Relaxed structures from a DFT study of cyclo[CH(CH2CH3)CH2CH2CH2CH2] adsorbed on Ir(111)

They can include metastable forms and reference structures, such as a clean host or a free molecule. Learned potentials proposed many of the starting structures, and made any amorphous part.

A slab (C7H14Ir96), relaxed in rev-vdW-DF2 with the first 64 atoms held:
117
Lattice="10.9144 0 0 -5.4572 9.4522 0 0 0 30" pbc="T T F"
Ir 1.364 0.788 6
Ir 4.093 0.788 6
Ir 6.822 0.788 6
Ir 9.55 0.788 6
Ir 0 3.151 6
Ir 2.729 3.151 6
Ir 5.457 3.151 6
Ir 8.186 3.151 6
Ir -1.364 5.514 6
Ir 1.364 5.514 6
Ir 4.093 5.514 6
Ir 6.822 5.514 6
Ir -2.729 7.877 6
Ir 0 7.877 6
Ir 2.729 7.877 6
Ir 5.457 7.877 6
Ir 0 0 8.228
Ir 2.729 0 8.228
Ir 5.457 0 8.228
Ir 8.186 0 8.228
Ir -1.364 2.363 8.228
Ir 1.364 2.363 8.228
Ir 4.093 2.363 8.228
Ir 6.822 2.363 8.228
Ir -2.729 4.726 8.228
Ir 0 4.726 8.228
Ir 2.729 4.726 8.228
Ir 5.457 4.726 8.228
Ir -4.093 7.089 8.228
Ir -1.364 7.089 8.228
Ir 1.364 7.089 8.228
Ir 4.093 7.089 8.228
Ir 0 1.575 10.456
Ir 2.729 1.575 10.456
Ir 5.457 1.575 10.456
Ir 8.186 1.575 10.456
Ir -1.364 3.938 10.456
Ir 1.364 3.938 10.456
Ir 4.093 3.938 10.456
Ir 6.822 3.938 10.456
Ir -2.729 6.301 10.456
Ir 0 6.301 10.456
Ir 2.729 6.301 10.456
Ir 5.457 6.301 10.456
Ir -4.093 8.665 10.456
Ir -1.364 8.665 10.456
Ir 1.364 8.665 10.456
Ir 4.093 8.665 10.456
Ir 1.364 0.788 12.684
Ir 4.093 0.788 12.684
Ir 6.822 0.788 12.684
Ir 9.55 0.788 12.684
Ir 0 3.151 12.684
Ir 2.729 3.151 12.684
Ir 5.457 3.151 12.684
Ir 8.186 3.151 12.684
Ir -1.364 5.514 12.684
Ir 1.364 5.514 12.684
Ir 4.093 5.514 12.684
Ir 6.822 5.514 12.684
Ir -2.729 7.877 12.684
Ir 0 7.877 12.684
Ir 2.729 7.877 12.684
Ir 5.457 7.877 12.684
Ir -1.361 2.361 14.902
Ir 1.369 2.361 14.9
Ir 4.097 2.362 14.902
Ir 6.825 2.361 14.902
Ir -2.725 4.723 14.901
Ir 0.004 4.724 14.904
Ir 2.733 4.726 14.912
Ir 5.461 4.723 14.902
Ir -4.088 7.087 14.9
Ir -1.361 7.087 14.899
Ir 1.37 7.086 14.907
Ir 4.096 7.086 14.906
Ir -5.453 9.448 14.9
Ir -2.724 9.449 14.898
Ir 2.733 9.449 14.903
Ir 0.003 9.451 14.899
Ir 0.011 1.567 17.081
Ir 2.742 1.56 17.08
Ir 5.471 1.566 17.084
Ir 8.197 1.572 17.085
Ir -1.356 3.93 17.085
Ir 1.37 3.923 17.089
Ir 4.114 3.925 17.089
Ir 6.836 3.931 17.086
Ir -2.716 6.294 17.085
Ir 0.004 6.296 17.085
Ir 2.74 6.302 17.103
Ir 5.48 6.292 17.082
Ir -4.076 8.656 17.083
Ir -1.352 8.657 17.084
Ir 1.37 8.666 17.083
Ir 4.11 8.666 17.087
H 2.732 6.444 19.158
H 1.514 3.839 19.319
H 3.796 3.844 19.524
H 4.161 8.627 19.482
H 0.494 5.894 19.97
H 1.718 8.389 20.188
C 2.604 6.436 20.303
C 1.799 4.151 20.363
H 4.73 5.849 20.414
C 3.337 4.137 20.499
C 3.833 8.668 20.546
C 1.358 5.602 20.594
C 2.538 7.891 20.74
H 9.169 0.28 20.796
C 3.751 5.579 20.84
H 1.289 3.429 21.017
H 4.661 8.258 21.144
H 3.7 3.4 21.23
H 1.065 5.76 21.648
H 2.247 7.914 21.808
H 3.815 5.72 21.936

A slab (C7H14Ir96), relaxed in rev-vdW-DF2 with the first 64 atoms held:
117
Lattice="10.9144 0 0 -5.4572 9.4522 0 0 0 30" pbc="T T F"
Ir 1.364 0.788 6
Ir 4.093 0.788 6
Ir 6.822 0.788 6
Ir 9.55 0.788 6
Ir 0 3.151 6
Ir 2.729 3.151 6
Ir 5.457 3.151 6
Ir 8.186 3.151 6
Ir -1.364 5.514 6
Ir 1.364 5.514 6
Ir 4.093 5.514 6
Ir 6.822 5.514 6
Ir -2.729 7.877 6
Ir 0 7.877 6
Ir 2.729 7.877 6
Ir 5.457 7.877 6
Ir 0 0 8.228
Ir 2.729 0 8.228
Ir 5.457 0 8.228
Ir 8.186 0 8.228
Ir -1.364 2.363 8.228
Ir 1.364 2.363 8.228
Ir 4.093 2.363 8.228
Ir 6.822 2.363 8.228
Ir -2.729 4.726 8.228
Ir 0 4.726 8.228
Ir 2.729 4.726 8.228
Ir 5.457 4.726 8.228
Ir -4.093 7.089 8.228
Ir -1.364 7.089 8.228
Ir 1.364 7.089 8.228
Ir 4.093 7.089 8.228
Ir 0 1.575 10.456
Ir 2.729 1.575 10.456
Ir 5.457 1.575 10.456
Ir 8.186 1.575 10.456
Ir -1.364 3.938 10.456
Ir 1.364 3.938 10.456
Ir 4.093 3.938 10.456
Ir 6.822 3.938 10.456
Ir -2.729 6.301 10.456
Ir 0 6.301 10.456
Ir 2.729 6.301 10.456
Ir 5.457 6.301 10.456
Ir -4.093 8.665 10.456
Ir -1.364 8.665 10.456
Ir 1.364 8.665 10.456
Ir 4.093 8.665 10.456
Ir 1.364 0.788 12.684
Ir 4.093 0.788 12.684
Ir 6.822 0.788 12.684
Ir 9.55 0.788 12.684
Ir 0 3.151 12.684
Ir 2.729 3.151 12.684
Ir 5.457 3.151 12.684
Ir 8.186 3.151 12.684
Ir -1.364 5.514 12.684
Ir 1.364 5.514 12.684
Ir 4.093 5.514 12.684
Ir 6.822 5.514 12.684
Ir -2.729 7.877 12.684
Ir 0 7.877 12.684
Ir 2.729 7.877 12.684
Ir 5.457 7.877 12.684
Ir -1.36 2.36 14.899
Ir 1.369 2.361 14.901
Ir 4.096 2.361 14.902
Ir 6.827 2.361 14.9
Ir -2.724 4.725 14.906
Ir 0.004 4.724 14.902
Ir 2.732 4.724 14.902
Ir 5.462 4.724 14.903
Ir -4.087 7.085 14.907
Ir -1.362 7.086 14.912
Ir 1.367 7.087 14.902
Ir 4.095 7.088 14.899
Ir -2.725 9.449 14.904
Ir 0.004 9.449 14.9
Ir 2.733 9.45 14.898
Ir -5.454 9.451 14.899
Ir 0.012 1.568 17.085
Ir 2.74 1.572 17.085
Ir 5.47 1.569 17.08
Ir 8.201 1.565 17.083
Ir -1.345 3.923 17.082
Ir 1.378 3.93 17.086
Ir 4.102 3.93 17.085
Ir 6.829 3.923 17.087
Ir -2.724 6.291 17.103
Ir 0.023 6.29 17.089
Ir 2.744 6.294 17.084
Ir 5.459 6.296 17.082
Ir -4.086 8.664 17.085
Ir -1.348 8.667 17.089
Ir 1.384 8.661 17.08
Ir 4.105 8.658 17.084
H -2.851 6.224 19.158
H -1.206 8.584 19.321
H 6.888 3.894 19.477
H -0.067 6.605 19.524
H -3.497 8.434 19.97
H 5.872 6.127 20.189
C -2.908 6.337 20.303
H -1.335 4.792 20.412
C -1.334 8.179 20.365
C 6.69 4.155 20.542
C -0.551 6.855 20.499
C -2.811 7.833 20.595
C 6.714 5.665 20.739
H 5.709 3.726 20.792
C -1.591 5.774 20.839
H -0.965 8.981 21.02
H 7.46 3.642 21.137
H 0.269 6.909 21.23
H -3.095 8.006 21.649
H 6.549 5.903 21.808
H -1.682 5.646 21.934

A slab (C7H14Ir96), relaxed in rev-vdW-DF2 with the first 64 atoms held:
117
Lattice="10.9144 0 0 -5.4572 9.4522 0 0 0 30" pbc="T T F"
Ir 1.364 0.788 6
Ir 4.093 0.788 6
Ir 6.822 0.788 6
Ir 9.55 0.788 6
Ir 0 3.151 6
Ir 2.729 3.151 6
Ir 5.457 3.151 6
Ir 8.186 3.151 6
Ir -1.364 5.514 6
Ir 1.364 5.514 6
Ir 4.093 5.514 6
Ir 6.822 5.514 6
Ir -2.729 7.877 6
Ir 0 7.877 6
Ir 2.729 7.877 6
Ir 5.457 7.877 6
Ir 0 0 8.228
Ir 2.729 0 8.228
Ir 5.457 0 8.228
Ir 8.186 0 8.228
Ir -1.364 2.363 8.228
Ir 1.364 2.363 8.228
Ir 4.093 2.363 8.228
Ir 6.822 2.363 8.228
Ir -2.729 4.726 8.228
Ir 0 4.726 8.228
Ir 2.729 4.726 8.228
Ir 5.457 4.726 8.228
Ir -4.093 7.089 8.228
Ir -1.364 7.089 8.228
Ir 1.364 7.089 8.228
Ir 4.093 7.089 8.228
Ir 0 1.575 10.456
Ir 2.729 1.575 10.456
Ir 5.457 1.575 10.456
Ir 8.186 1.575 10.456
Ir -1.364 3.938 10.456
Ir 1.364 3.938 10.456
Ir 4.093 3.938 10.456
Ir 6.822 3.938 10.456
Ir -2.729 6.301 10.456
Ir 0 6.301 10.456
Ir 2.729 6.301 10.456
Ir 5.457 6.301 10.456
Ir -4.093 8.665 10.456
Ir -1.364 8.665 10.456
Ir 1.364 8.665 10.456
Ir 4.093 8.665 10.456
Ir 1.364 0.788 12.684
Ir 4.093 0.788 12.684
Ir 6.822 0.788 12.684
Ir 9.55 0.788 12.684
Ir 0 3.151 12.684
Ir 2.729 3.151 12.684
Ir 5.457 3.151 12.684
Ir 8.186 3.151 12.684
Ir -1.364 5.514 12.684
Ir 1.364 5.514 12.684
Ir 4.093 5.514 12.684
Ir 6.822 5.514 12.684
Ir -2.729 7.877 12.684
Ir 0 7.877 12.684
Ir 2.729 7.877 12.684
Ir 5.457 7.877 12.684
Ir 2.733 -0.001 14.906
Ir -1.361 2.361 14.9
Ir 1.368 2.361 14.909
Ir 4.095 2.361 14.908
Ir 6.826 2.361 14.9
Ir -2.725 4.724 14.898
Ir 0.004 4.724 14.902
Ir 2.732 4.723 14.908
Ir 5.462 4.724 14.901
Ir -4.088 7.087 14.9
Ir -1.361 7.087 14.899
Ir 1.369 7.088 14.901
Ir 4.097 7.087 14.902
Ir -5.453 9.449 14.901
Ir 2.733 9.449 14.903
Ir 0.004 9.451 14.9
Ir 0.003 1.563 17.083
Ir 2.744 1.564 17.101
Ir 5.483 1.562 17.082
Ir 8.199 1.568 17.085
Ir -1.358 3.93 17.081
Ir 1.368 3.939 17.094
Ir 4.116 3.935 17.089
Ir 6.838 3.931 17.082
Ir -2.716 6.294 17.083
Ir 0.01 6.3 17.082
Ir 2.742 6.3 17.085
Ir 5.471 6.296 17.085
Ir -4.084 8.653 17.084
Ir -1.346 8.651 17.08
Ir 1.378 8.656 17.086
Ir 4.106 8.656 17.086
H 2.821 1.748 19.159
H 1.162 3.991 19.314
H 4.084 3.621 19.351
H -2.906 8.725 19.822
H 0.699 1.742 20.198
C 2.891 2.03 20.274
H 2.87 5.415 20.347
C 3.673 3.356 20.363
C 1.314 3.852 20.423
H 4.554 0.688 20.503
C 1.455 2.36 20.712
C 2.672 4.435 20.809
H 0.448 4.335 20.898
C -2.709 8.999 20.873
C 3.556 0.84 20.954
H 4.558 3.278 21.014
H -2.167 8.161 21.334
H -3.682 9.094 21.378
H 1.349 2.177 21.798
H 2.718 4.571 21.903
H 3.733 1.109 22.013

A slab (C7H14Ir96), relaxed in rev-vdW-DF2 with the first 64 atoms held:
117
Lattice="10.9144 0 0 -5.4572 9.4522 0 0 0 30" pbc="T T F"
Ir 1.364 0.788 6
Ir 4.093 0.788 6
Ir 6.822 0.788 6
Ir 9.55 0.788 6
Ir 0 3.151 6
Ir 2.729 3.151 6
Ir 5.457 3.151 6
Ir 8.186 3.151 6
Ir -1.364 5.514 6
Ir 1.364 5.514 6
Ir 4.093 5.514 6
Ir 6.822 5.514 6
Ir -2.729 7.877 6
Ir 0 7.877 6
Ir 2.729 7.877 6
Ir 5.457 7.877 6
Ir 0 0 8.228
Ir 2.729 0 8.228
Ir 5.457 0 8.228
Ir 8.186 0 8.228
Ir -1.364 2.363 8.228
Ir 1.364 2.363 8.228
Ir 4.093 2.363 8.228
Ir 6.822 2.363 8.228
Ir -2.729 4.726 8.228
Ir 0 4.726 8.228
Ir 2.729 4.726 8.228
Ir 5.457 4.726 8.228
Ir -4.093 7.089 8.228
Ir -1.364 7.089 8.228
Ir 1.364 7.089 8.228
Ir 4.093 7.089 8.228
Ir 0 1.575 10.456
Ir 2.729 1.575 10.456
Ir 5.457 1.575 10.456
Ir 8.186 1.575 10.456
Ir -1.364 3.938 10.456
Ir 1.364 3.938 10.456
Ir 4.093 3.938 10.456
Ir 6.822 3.938 10.456
Ir -2.729 6.301 10.456
Ir 0 6.301 10.456
Ir 2.729 6.301 10.456
Ir 5.457 6.301 10.456
Ir -4.093 8.665 10.456
Ir -1.364 8.665 10.456
Ir 1.364 8.665 10.456
Ir 4.093 8.665 10.456
Ir 1.364 0.788 12.684
Ir 4.093 0.788 12.684
Ir 6.822 0.788 12.684
Ir 9.55 0.788 12.684
Ir 0 3.151 12.684
Ir 2.729 3.151 12.684
Ir 5.457 3.151 12.684
Ir 8.186 3.151 12.684
Ir -1.364 5.514 12.684
Ir 1.364 5.514 12.684
Ir 4.093 5.514 12.684
Ir 6.822 5.514 12.684
Ir -2.729 7.877 12.684
Ir 0 7.877 12.684
Ir 2.729 7.877 12.684
Ir 5.457 7.877 12.684
Ir -1.361 2.361 14.9
Ir 1.37 2.359 14.907
Ir 4.096 2.36 14.907
Ir 6.827 2.361 14.899
Ir -2.724 4.723 14.899
Ir 0.004 4.724 14.899
Ir 2.733 4.724 14.902
Ir 5.462 4.723 14.899
Ir -4.088 7.087 14.902
Ir -1.361 7.088 14.902
Ir 1.368 7.088 14.903
Ir 4.097 7.087 14.903
Ir 2.732 9.449 14.902
Ir -5.453 9.45 14.903
Ir -2.725 9.45 14.911
Ir 0.003 9.45 14.904
Ir 0.003 1.569 17.085
Ir 2.741 1.577 17.101
Ir 5.48 1.57 17.084
Ir 8.199 1.569 17.085
Ir -1.352 3.931 17.084
Ir 1.371 3.94 17.082
Ir 4.112 3.94 17.081
Ir 6.835 3.931 17.084
Ir -2.716 6.287 17.081
Ir 0.014 6.29 17.084
Ir 2.742 6.296 17.085
Ir 5.469 6.292 17.084
Ir -4.088 8.65 17.088
Ir -1.343 8.648 17.09
Ir 1.38 8.657 17.087
Ir 4.104 8.656 17.086
H 2.753 1.678 19.085
H -1.553 8.604 19.413
H -3.845 8.598 19.456
H 3.645 3.705 20.018
H 4.899 1.206 20.118
H 1.883 3.702 20.065
H 0.644 1.205 20.182
C 2.772 1.757 20.242
C -1.909 8.929 20.426
C 2.778 3.25 20.534
C -3.455 8.928 20.452
C 1.575 0.931 20.706
C 3.983 0.931 20.669
H -1.458 8.216 21.131
H -3.877 8.219 21.179
H 4.18 1.102 21.742
H 1.41 1.105 21.784
C 2.818 3.617 22.018
H 2.814 4.71 22.136
H 3.726 3.235 22.508
H 1.947 3.222 22.56
